Relaxed structures from a DFT study of these cases:
- H2O adsorbed on a full inhibitor layer of butanal (bound by butanal → C4H7O* + ½ H2; 3.8 per nm²) on bare Ru(0001)
- the reaction C4H7O* + H2O → butanal + OH* at a full inhibitor layer of butanal (bound by butanal → C4H7O* + ½ H2; 3.8 per nm²) on bare Ru(0001)

They can include metastable forms and reference structures, such as a clean host or a free molecule. Learned potentials proposed many of the starting structures, and made any amorphous part.

A slab (C24H44O7Ru100), relaxed in r2SCAN+rVV10 with the first 50 atoms held:
175
Lattice="13.485 0 0 -6.7425 11.6784 0 0 0 27.5" pbc="T T F"
Ru 0 1.557 6
Ru 2.697 1.557 6
Ru 5.394 1.557 6
Ru 8.091 1.557 6
Ru 10.788 1.557 6
Ru -1.349 3.893 6
Ru 1.348 3.893 6
Ru 4.045 3.893 6
Ru 6.742 3.893 6
Ru 9.439 3.893 6
Ru -2.697 6.229 6
Ru 0 6.229 6
Ru 2.697 6.229 6
Ru 5.394 6.229 6
Ru 8.091 6.229 6
Ru -4.046 8.564 6
Ru -1.349 8.564 6
Ru 1.348 8.564 6
Ru 4.045 8.564 6
Ru 6.742 8.564 6
Ru -5.394 10.9 6
Ru -2.697 10.9 6
Ru 0 10.9 6
Ru 2.697 10.9 6
Ru 5.394 10.9 6
Ru 1.348 0.779 8.126
Ru 4.045 0.779 8.126
Ru 6.742 0.779 8.126
Ru 9.439 0.779 8.126
Ru 12.136 0.779 8.126
Ru 0 3.114 8.126
Ru 2.697 3.114 8.126
Ru 5.394 3.114 8.126
Ru 8.091 3.114 8.126
Ru 10.788 3.114 8.126
Ru -1.349 5.45 8.126
Ru 1.348 5.45 8.126
Ru 4.045 5.45 8.126
Ru 6.742 5.45 8.126
Ru 9.439 5.45 8.126
Ru -2.697 7.786 8.126
Ru 0 7.786 8.126
Ru 2.697 7.786 8.126
Ru 5.394 7.786 8.126
Ru 8.091 7.786 8.126
Ru -4.046 10.121 8.126
Ru -1.349 10.121 8.126
Ru 1.348 10.121 8.126
Ru 4.045 10.121 8.126
Ru 6.742 10.121 8.126
Ru 5.396 1.549 10.244
Ru 2.684 1.559 10.233
Ru 10.783 1.557 10.234
Ru 5.396 6.214 10.232
Ru 8.074 6.237 10.232
Ru -1.347 8.553 10.228
Ru 1.35 8.562 10.247
Ru 4.04 8.567 10.244
Ru 6.751 8.552 10.247
Ru -2.696 10.883 10.227
Ru -0.009 10.904 10.245
Ru 5.398 10.898 10.241
Ru 8.092 1.55 10.278
Ru -0.005 1.568 10.274
Ru -1.343 3.884 10.263
Ru 1.348 3.893 10.263
Ru 4.042 3.883 10.251
Ru 6.727 3.889 10.277
Ru 9.437 3.878 10.255
Ru -2.698 6.236 10.255
Ru 0.004 6.225 10.25
Ru 2.692 6.237 10.255
Ru -4.053 8.55 10.276
Ru -5.408 10.896 10.254
Ru 2.685 10.916 10.259
Ru 3.983 0.728 12.314
Ru 6.73 0.747 12.317
Ru 1.342 0.765 12.294
Ru 12.137 0.786 12.291
Ru 2.755 3.115 12.299
Ru 5.329 3.103 12.316
Ru 8.072 3.095 12.288
Ru 10.781 3.119 12.313
Ru -1.365 5.441 12.269
Ru 4.05 5.446 12.266
Ru 9.442 5.442 12.276
Ru 1.341 5.477 12.314
Ru 0.025 7.782 12.297
Ru 2.711 7.818 12.315
Ru 8.096 7.761 12.345
Ru -4.077 10.104 12.279
Ru -1.332 10.101 12.273
Ru 1.362 10.116 12.261
Ru 4.097 10.143 12.27
Ru 6.678 10.122 12.316
Ru 9.425 0.744 12.423
Ru 0.03 3.124 12.389
Ru 6.732 5.394 12.366
Ru 5.325 7.744 12.359
Ru -2.661 7.751 12.375
O 3.865 2.778 14.14
H 9.122 5.542 14.141
C 8.077 6.061 14.144
O 5.348 9.938 14.065
C 2.786 0.566 14.19
H 1.796 1.109 14.186
C 10.649 1.473 14.22
H -0.251 7.988 14.221
C -1.288 8.495 14.163
H 3.226 8.454 14.168
H 11.644 0.928 14.289
O 10.675 2.79 14.326
C 4.155 7.81 14.274
O -1.275 9.81 14.327
H -4.111 10.017 14.255
C 3.902 1.448 14.377
H 8.188 3.335 14.374
O 1.09 5.518 14.356
O 8.083 7.349 14.377
C 5.34 8.61 14.355
O 6.653 0.444 14.521
C 1.123 4.229 14.541
C 7.027 5.157 14.511
C 9.498 0.739 14.641
H -1.208 5.864 14.564
C -2.372 7.655 14.564
H -0.445 11.205 14.611
H 7.611 0.368 14.65
C -0.007 3.388 14.653
H -0.964 3.892 14.72
H 2.098 3.801 14.808
H 3.62 5.754 14.792
C -4.001 10.921 14.925
H 4.713 1.126 15.025
H 8.787 1.461 15.049
H 6.527 3.126 14.985
C 7.395 3.789 15.02
H 6.209 5.622 15.048
H -3.209 8.163 15.036
H 6.169 8.269 14.975
H -0.25 1.29 15.195
H -2.826 5.644 15.22
C -1.986 6.338 15.186
H 2.057 10.437 15.201
H 3.788 10.648 15.249
C 3.933 6.692 15.275
H -3.034 10.739 15.396
H -6.113 10.887 15.41
C 2.849 11.153 15.472
C 0.116 2.226 15.619
H 1.175 2.057 15.841
H 4.867 6.488 15.802
H 1.934 7.337 15.794
C -5.15 10.791 15.917
C 2.876 7.11 16.295
C 7.984 3.831 16.431
H 8.913 4.405 16.447
H -5.119 9.81 16.395
C -1.406 6.51 16.59
H -0.505 7.128 16.565
H 11.807 2.71 16.733
H -5.084 11.558 16.692
H 8.201 2.828 16.806
H 3.207 7.997 16.842
C -0.622 2.509 16.926
H -1.142 5.543 17.021
H 2.686 6.31 17.014
C 2.758 11.472 16.964
H 7.278 4.305 17.118
H 8.545 0.264 17.211
H -2.131 6.994 17.249
H 10.297 0.482 17.259
H -0.2 3.381 17.432
H -0.551 1.657 17.607
H 2.849 10.566 17.566

A slab (C24H44O7Ru100), relaxed in r2SCAN+rVV10 with the first 50 atoms held:
175
Lattice="13.485 0 0 -6.7425 11.6784 0 0 0 27.5" pbc="T T F"
Ru 0 1.557 6
Ru 2.697 1.557 6
Ru 5.394 1.557 6
Ru 8.091 1.557 6
Ru 10.788 1.557 6
Ru -1.349 3.893 6
Ru 1.348 3.893 6
Ru 4.045 3.893 6
Ru 6.742 3.893 6
Ru 9.439 3.893 6
Ru -2.697 6.229 6
Ru 0 6.229 6
Ru 2.697 6.229 6
Ru 5.394 6.229 6
Ru 8.091 6.229 6
Ru -4.046 8.564 6
Ru -1.349 8.564 6
Ru 1.348 8.564 6
Ru 4.045 8.564 6
Ru 6.742 8.564 6
Ru -5.394 10.9 6
Ru -2.697 10.9 6
Ru 0 10.9 6
Ru 2.697 10.9 6
Ru 5.394 10.9 6
Ru 1.348 0.779 8.126
Ru 4.045 0.779 8.126
Ru 6.742 0.779 8.126
Ru 9.439 0.779 8.126
Ru 12.136 0.779 8.126
Ru 0 3.114 8.126
Ru 2.697 3.114 8.126
Ru 5.394 3.114 8.126
Ru 8.091 3.114 8.126
Ru 10.788 3.114 8.126
Ru -1.349 5.45 8.126
Ru 1.348 5.45 8.126
Ru 4.045 5.45 8.126
Ru 6.742 5.45 8.126
Ru 9.439 5.45 8.126
Ru -2.697 7.786 8.126
Ru 0 7.786 8.126
Ru 2.697 7.786 8.126
Ru 5.394 7.786 8.126
Ru 8.091 7.786 8.126
Ru -4.046 10.121 8.126
Ru -1.349 10.121 8.126
Ru 1.348 10.121 8.126
Ru 4.045 10.121 8.126
Ru 6.742 10.121 8.126
Ru 5.391 1.545 10.248
Ru 2.689 1.559 10.241
Ru 10.785 1.559 10.232
Ru 0.005 6.224 10.25
Ru 5.393 6.216 10.234
Ru 8.076 6.237 10.231
Ru -1.35 8.555 10.234
Ru 1.347 8.562 10.247
Ru 4.04 8.566 10.242
Ru 6.75 8.551 10.247
Ru -2.694 10.894 10.239
Ru -0.009 10.904 10.247
Ru 5.398 10.897 10.238
Ru -0.008 1.573 10.266
Ru 8.091 1.551 10.266
Ru -1.344 3.885 10.262
Ru 1.355 3.89 10.269
Ru 4.035 3.882 10.256
Ru 6.728 3.893 10.274
Ru 9.441 3.881 10.256
Ru -2.698 6.238 10.26
Ru 2.692 6.235 10.255
Ru -4.048 8.552 10.275
Ru -5.409 10.893 10.251
Ru 2.684 10.912 10.253
Ru 1.329 0.758 12.287
Ru 6.746 0.755 12.315
Ru 12.137 0.787 12.283
Ru 2.759 3.105 12.322
Ru 5.363 3.119 12.289
Ru 8.075 3.098 12.279
Ru 10.777 3.107 12.323
Ru -1.364 5.443 12.269
Ru 4.049 5.437 12.272
Ru 9.44 5.445 12.281
Ru 1.337 5.48 12.319
Ru 0.017 7.778 12.294
Ru 2.708 7.816 12.31
Ru 8.1 7.764 12.341
Ru -4.078 10.108 12.281
Ru -1.326 10.107 12.284
Ru 1.363 10.119 12.264
Ru 4.096 10.143 12.265
Ru 6.67 10.12 12.313
Ru 3.986 0.744 12.366
Ru 9.426 0.746 12.37
Ru 0.017 3.129 12.385
Ru 6.731 5.4 12.364
Ru 5.322 7.744 12.36
Ru -2.66 7.758 12.384
C 2.655 0.455 14.134
H 1.617 0.946 14.143
H 9.114 5.533 14.141
C 8.071 6.06 14.142
O 5.32 9.944 14.068
H -0.262 7.967 14.234
H 3.208 8.447 14.154
C -1.282 8.497 14.179
H -4.221 9.899 14.229
C 10.552 1.445 14.276
O 3.516 2.747 14.276
O 10.596 2.764 14.335
O 0.944 5.595 14.344
C 4.141 7.807 14.269
O -1.234 9.814 14.335
H 11.531 0.892 14.356
H 8.14 3.328 14.376
O 8.081 7.35 14.372
C 5.318 8.617 14.361
O 6.574 0.532 14.535
H 5.659 0.864 14.533
C 3.659 1.434 14.465
C 7.013 5.171 14.514
C 9.369 0.72 14.573
C -0.07 3.421 14.638
C 1.024 4.315 14.567
H -1.318 5.843 14.649
C -2.389 7.692 14.583
H -0.304 11.242 14.642
H -1.052 3.877 14.687
H 3.587 5.755 14.777
H 8.552 1.371 14.856
H 2 3.934 14.878
H 1.839 10.424 14.932
C -4.091 10.816 14.88
H 6.471 3.152 14.969
C 7.355 3.795 15.018
H -3.214 8.234 15.036
H 6.148 8.279 14.982
H 6.204 5.651 15.051
H -0.3 1.328 15.187
H 3.568 10.576 15.189
H 4.305 1.17 15.316
H -2.938 5.738 15.317
C -2.061 6.382 15.252
C 3.909 6.688 15.266
H -3.108 10.653 15.327
C 2.619 11.095 15.33
H -6.191 10.795 15.421
C 0.09 2.26 15.6
H 1.157 2.089 15.778
H 4.84 6.47 15.792
H 1.918 7.354 15.792
C -5.215 10.701 15.904
C 2.857 7.11 16.291
C 7.931 3.801 16.434
H -5.176 9.729 16.399
H 8.863 4.368 16.467
C -1.472 6.583 16.648
H -0.539 7.15 16.6
H -5.125 11.484 16.661
H 11.817 2.737 16.773
H 8.141 2.786 16.777
H 3.201 7.988 16.845
C 2.364 11.334 16.818
C -0.604 2.546 16.931
H 8.143 0.147 16.973
H 2.659 6.307 17.003
H 7.224 4.261 17.128
H -1.26 5.621 17.12
H 9.883 0.298 17.242
H -2.169 7.131 17.288
H -0.172 3.426 17.415
H 2.358 10.394 17.374
H -0.504 1.7 17.615

A slab (C24H42O6Ru100), relaxed in r2SCAN+rVV10 with the first 50 atoms held:
172
Lattice="13.485 0 0 -6.7425 11.6784 0 0 0 27.5" pbc="T T F"
Ru 0 1.557 6
Ru 2.697 1.557 6
Ru 5.394 1.557 6
Ru 8.091 1.557 6
Ru 10.788 1.557 6
Ru -1.349 3.893 6
Ru 1.348 3.893 6
Ru 4.045 3.893 6
Ru 6.742 3.893 6
Ru 9.439 3.893 6
Ru -2.697 6.229 6
Ru 0 6.229 6
Ru 2.697 6.229 6
Ru 5.394 6.229 6
Ru 8.091 6.229 6
Ru -4.046 8.564 6
Ru -1.349 8.564 6
Ru 1.348 8.564 6
Ru 4.045 8.564 6
Ru 6.742 8.564 6
Ru -5.394 10.9 6
Ru -2.697 10.9 6
Ru 0 10.9 6
Ru 2.697 10.9 6
Ru 5.394 10.9 6
Ru 1.348 0.779 8.126
Ru 4.045 0.779 8.126
Ru 6.742 0.779 8.126
Ru 9.439 0.779 8.126
Ru 12.136 0.779 8.126
Ru 0 3.114 8.126
Ru 2.697 3.114 8.126
Ru 5.394 3.114 8.126
Ru 8.091 3.114 8.126
Ru 10.788 3.114 8.126
Ru -1.349 5.45 8.126
Ru 1.348 5.45 8.126
Ru 4.045 5.45 8.126
Ru 6.742 5.45 8.126
Ru 9.439 5.45 8.126
Ru -2.697 7.786 8.126
Ru 0 7.786 8.126
Ru 2.697 7.786 8.126
Ru 5.394 7.786 8.126
Ru 8.091 7.786 8.126
Ru -4.046 10.121 8.126
Ru -1.349 10.121 8.126
Ru 1.348 10.121 8.126
Ru 4.045 10.121 8.126
Ru 6.742 10.121 8.126
Ru 5.402 1.547 10.235
Ru 2.685 1.56 10.232
Ru 10.791 1.562 10.23
Ru 4.041 3.88 10.249
Ru 5.394 6.215 10.237
Ru 8.074 6.234 10.236
Ru -1.348 8.557 10.236
Ru 4.04 8.565 10.243
Ru 6.749 8.552 10.249
Ru -2.691 10.878 10.233
Ru -0.012 10.906 10.241
Ru 2.689 10.903 10.249
Ru 5.392 10.896 10.24
Ru -0.004 1.564 10.275
Ru 8.085 1.555 10.25
Ru -1.35 3.88 10.273
Ru 1.348 3.888 10.268
Ru 6.725 3.895 10.276
Ru 9.448 3.875 10.26
Ru -2.699 6.236 10.261
Ru 0.003 6.218 10.254
Ru 2.686 6.232 10.257
Ru -4.054 8.553 10.278
Ru 1.345 8.558 10.257
Ru -5.407 10.896 10.263
Ru 4.004 0.724 12.315
Ru 1.355 0.769 12.296
Ru 6.749 0.782 12.271
Ru 12.145 0.782 12.27
Ru 2.759 3.111 12.307
Ru 5.331 3.086 12.325
Ru 8.058 3.095 12.276
Ru -1.374 5.434 12.277
Ru 4.041 5.447 12.269
Ru 9.439 5.444 12.285
Ru 1.333 5.451 12.324
Ru 0.018 7.767 12.303
Ru 2.709 7.8 12.31
Ru 8.095 7.764 12.343
Ru -4.066 10.107 12.285
Ru -1.308 10.12 12.306
Ru 1.353 10.132 12.274
Ru 4.101 10.146 12.265
Ru 6.675 10.135 12.324
Ru 9.398 0.742 12.356
Ru -0.004 3.104 12.397
Ru 10.746 3.083 12.356
Ru 6.724 5.405 12.367
Ru -2.663 7.759 12.372
Ru 5.321 7.755 12.37
O 3.998 2.772 14.14
H 3.176 8.44 14.146
O 5.244 9.982 14.089
C 2.898 0.578 14.228
H 1.931 1.143 14.245
H 9.092 5.574 14.163
C 8.057 6.104 14.162
H -0.226 7.961 14.192
C -1.261 8.507 14.167
O 10.34 2.668 14.348
C 4.118 7.815 14.268
O -1.202 9.805 14.337
H -4.059 10.034 14.26
C 10.168 1.348 14.378
C 4.049 1.432 14.357
H 8.122 3.404 14.435
O 1.093 5.344 14.359
O 8.075 7.395 14.375
C 5.273 8.655 14.373
C 8.905 0.694 14.501
C 1.011 4.045 14.511
C 6.988 5.226 14.528
H 1.42 10.324 14.509
H 11.05 0.739 14.641
C -0.188 3.308 14.635
H -1.162 5.89 14.552
C -2.348 7.665 14.562
H 8.053 1.341 14.708
H -1.103 3.883 14.731
H 1.949 3.533 14.765
H 3.619 5.748 14.793
C -3.909 10.925 14.942
H 4.887 1.085 14.966
H -0.586 1.199 14.971
H 6.451 3.216 15.019
H 6.173 5.721 15.041
H -3.18 8.171 15.046
H 6.108 8.336 14.999
C 7.331 3.864 15.064
C 2.051 11.004 15.129
H -2.791 5.636 15.178
C -1.958 6.341 15.17
H 3.042 10.542 15.178
C 3.892 6.7 15.274
H -2.938 10.706 15.387
C -0.17 2.065 15.495
H -6.014 10.948 15.463
H 0.868 1.8 15.716
H 1.857 7.289 15.709
H 4.811 6.527 15.837
C -5.045 10.813 15.95
C 2.787 7.1 16.249
H -5.038 9.826 16.415
H 0.392 11.474 16.439
C 7.899 3.903 16.483
H 8.812 4.502 16.517
C 1.4 11.059 16.508
H 11.534 2.566 16.621
C -1.4 6.49 16.585
H -0.519 7.135 16.59
H -4.942 11.567 16.735
C -0.915 2.278 16.811
H 8.144 2.897 16.833
H 3.07 8.005 16.793
H 1.321 10.062 16.945
H -1.111 5.518 16.991
H 2.595 6.305 16.971
H 8.728 0.01 17.184
H 7.176 4.343 17.174
H -2.148 6.931 17.249
H 12.572 1.366 17.412
H -0.446 3.072 17.397

A slab (C20H36O6Ru100), relaxed in r2SCAN+rVV10 with the first 50 atoms held:
162
Lattice="13.485 0 0 -6.7425 11.6784 0 0 0 27.5" pbc="T T F"
Ru 0 1.557 6
Ru 2.697 1.557 6
Ru 5.394 1.557 6
Ru 8.091 1.557 6
Ru 10.788 1.557 6
Ru -1.349 3.893 6
Ru 1.348 3.893 6
Ru 4.045 3.893 6
Ru 6.742 3.893 6
Ru 9.439 3.893 6
Ru -2.697 6.229 6
Ru 0 6.229 6
Ru 2.697 6.229 6
Ru 5.394 6.229 6
Ru 8.091 6.229 6
Ru -4.046 8.564 6
Ru -1.349 8.564 6
Ru 1.348 8.564 6
Ru 4.045 8.564 6
Ru 6.742 8.564 6
Ru -5.394 10.9 6
Ru -2.697 10.9 6
Ru 0 10.9 6
Ru 2.697 10.9 6
Ru 5.394 10.9 6
Ru 1.348 0.779 8.126
Ru 4.045 0.779 8.126
Ru 6.742 0.779 8.126
Ru 9.439 0.779 8.126
Ru 12.136 0.779 8.126
Ru 0 3.114 8.126
Ru 2.697 3.114 8.126
Ru 5.394 3.114 8.126
Ru 8.091 3.114 8.126
Ru 10.788 3.114 8.126
Ru -1.349 5.45 8.126
Ru 1.348 5.45 8.126
Ru 4.045 5.45 8.126
Ru 6.742 5.45 8.126
Ru 9.439 5.45 8.126
Ru -2.697 7.786 8.126
Ru 0 7.786 8.126
Ru 2.697 7.786 8.126
Ru 5.394 7.786 8.126
Ru 8.091 7.786 8.126
Ru -4.046 10.121 8.126
Ru -1.349 10.121 8.126
Ru 1.348 10.121 8.126
Ru 4.045 10.121 8.126
Ru 6.742 10.121 8.126
Ru 2.685 1.559 10.231
Ru 5.402 1.557 10.24
Ru 5.399 6.214 10.24
Ru 8.075 6.233 10.232
Ru -1.345 8.552 10.236
Ru 4.04 8.571 10.243
Ru -2.692 10.884 10.23
Ru -0.011 10.904 10.234
Ru 2.695 10.898 10.239
Ru 0 1.558 10.259
Ru 8.083 1.558 10.253
Ru 10.787 1.561 10.257
Ru -1.345 3.886 10.25
Ru 1.351 3.896 10.253
Ru 4.044 3.887 10.252
Ru 6.733 3.895 10.269
Ru 9.445 3.882 10.263
Ru -2.701 6.238 10.264
Ru 0.009 6.219 10.255
Ru 2.686 6.235 10.264
Ru -4.053 8.548 10.278
Ru 1.356 8.559 10.258
Ru 6.749 8.554 10.252
Ru -5.409 10.894 10.265
Ru 5.395 10.896 10.252
Ru 3.996 0.733 12.314
Ru 6.797 0.73 12.307
Ru 1.362 0.769 12.298
Ru 9.471 0.797 12.275
Ru 12.133 0.797 12.284
Ru 2.761 3.117 12.294
Ru 5.336 3.096 12.318
Ru 8.1 3.082 12.302
Ru 10.786 3.117 12.29
Ru -1.366 5.442 12.271
Ru 1.318 5.436 12.338
Ru 4.041 5.447 12.279
Ru 9.46 5.424 12.3
Ru 0.03 7.774 12.308
Ru 2.708 7.809 12.315
Ru -4.07 10.104 12.282
Ru -1.34 10.108 12.283
Ru 6.678 10.127 12.331
Ru 1.348 10.191 12.289
Ru 4.101 10.171 12.295
Ru -0.026 3.095 12.381
Ru 6.739 5.384 12.374
Ru -2.66 7.756 12.38
Ru 5.328 7.757 12.352
Ru 8.093 7.758 12.352
O 0.945 11.45 13.979
O 3.925 2.801 14.135
H 9.147 5.529 14.149
C 8.084 6.024 14.143
O 5.262 9.948 14.097
C 2.849 0.597 14.216
H 1.872 1.159 14.223
C 4.12 7.793 14.25
H -0.239 8.036 14.224
H 3.18 8.432 14.167
C -1.274 8.558 14.175
H 8.22 3.241 14.328
O 0.946 5.152 14.344
O -1.246 9.867 14.33
H -4.087 10.058 14.278
C 3.986 1.466 14.362
O 8.063 7.313 14.379
C 5.279 8.623 14.374
C -0.554 3.244 14.54
C 0.726 3.851 14.468
C 7.057 5.094 14.512
H 0.252 10.955 14.458
H -1.399 3.927 14.634
C -2.365 7.723 14.575
H 12.095 1.251 14.731
H 3.69 5.676 14.66
H -1.165 5.961 14.721
H 1.587 3.259 14.799
H 4.821 1.131 14.982
H 6.565 3.058 14.958
C 7.437 3.715 14.986
H -3.206 8.249 15.021
H 6.113 8.287 14.991
C -3.959 10.955 14.952
H 6.235 5.533 15.066
C 3.918 6.619 15.191
C -0.744 1.95 15.293
H -2.82 5.74 15.285
C -1.985 6.442 15.272
H 0.218 1.447 15.404
H -2.995 10.756 15.423
H -6.074 10.935 15.421
H 1.847 7.06 15.623
H 4.84 6.449 15.752
C -5.114 10.859 15.938
C 2.781 6.91 16.166
C 8.058 3.711 16.384
H 8.965 4.32 16.411
H -5.09 9.898 16.455
H 11.126 2.644 16.561
C 12.113 2.187 16.665
H 8.313 2.696 16.695
C -1.503 6.688 16.702
H -0.622 7.333 16.71
H 3.001 7.808 16.749
H -5.054 11.655 16.685
H 2.633 6.074 16.852
H 7.354 4.128 17.109
H 11.995 1.249 17.21
H -1.236 5.746 17.187
H -0.752 2.859 17.263
H -2.281 7.172 17.299
